Relaxed point defects in Cu2Ga2Te3S (C2)

Each is one defect in a periodic cell, named by the atoms that it adds and removes. Nearby atoms may have rearranged, and its site needn't be the most stable one. Unless it was free, the lattice is the bulk crystal's, which may come from another functional.

One Cu vacancy (Cu15Ga16S8Te24), relaxed in r2SCAN+rVV10:
63
Lattice="0 -11.674 0 -10.323 5.837 -5.2133 5.1234 -5.837 -10.4421" pbc="T T T"
Te -5.208 -1.577 -15.636
Ga -4.691 -9.021 -13.647
Ga -4.642 -3.148 -13.565
S -0.044 -13.28 -13.05
S -0.039 -7.441 -13.039
S -6.481 -4.518 -13.035
S -6.477 1.34 -13.048
Ga -1.878 -6.098 -12.451
Ga -1.911 -11.977 -12.439
Te 2.505 -10.371 -11.667
Te -3.95 -7.469 -11.657
Te 2.49 -4.538 -11.663
Te -4.059 -1.505 -11.635
Cu 0.55 -14.594 -11.293
Cu 0.563 -8.754 -11.281
Cu -5.88 -5.836 -11.281
Te -1.328 -10.317 -10.447
Te -1.342 -4.471 -10.438
Te -7.647 -1.556 -10.417
Cu 3.247 -11.665 -9.579
Cu -3.256 -8.806 -9.559
Cu 3.244 -5.813 -9.566
Cu -3.226 -2.869 -9.639
Te -5.172 1.197 -9.317
Te 1.295 -13.275 -9.224
Te 1.315 -7.459 -9.197
Te -5.14 -4.525 -9.203
Ga -0.787 -11.923 -8.422
Ga -0.777 -6.098 -8.424
Ga -7.254 -3.18 -8.42
Ga -7.153 2.626 -8.444
S -2.611 -7.455 -7.838
S -2.611 -1.6 -7.835
S -9.021 1.312 -7.844
Ga 2.052 -3.178 -7.275
Ga -4.445 -0.222 -7.273
Ga 2.033 -8.992 -7.178
Ga -4.434 -6.102 -7.241
Te -0.04 -4.535 -6.452
Te -0.061 -10.373 -6.437
Te -6.512 -7.467 -6.447
Te -6.495 -1.625 -6.433
Cu -2.003 -8.755 -6.077
Cu -1.992 -2.923 -6.092
Cu -8.43 0.006 -6.082
Cu -8.453 -5.852 -6.042
Te 2.561 -13.243 -5.223
Te -3.876 -4.487 -5.22
Te -3.887 1.355 -5.221
Cu 0.684 -11.68 -4.359
Cu 0.749 -5.87 -4.394
Cu -5.758 -2.922 -4.351
Cu -5.769 2.915 -4.359
Te -1.234 -7.449 -4.007
Te -7.701 -4.534 -3.977
Te -1.257 -1.627 -3.998
Te -7.715 1.305 -3.984
Ga -3.33 -6.105 -3.201
Ga -3.337 -0.259 -3.204
S 1.265 -10.383 -2.587
Ga -0.551 -9.014 -2.017
Ga -0.521 -3.183 -2.017
Te 0.006 -7.385 -0.011
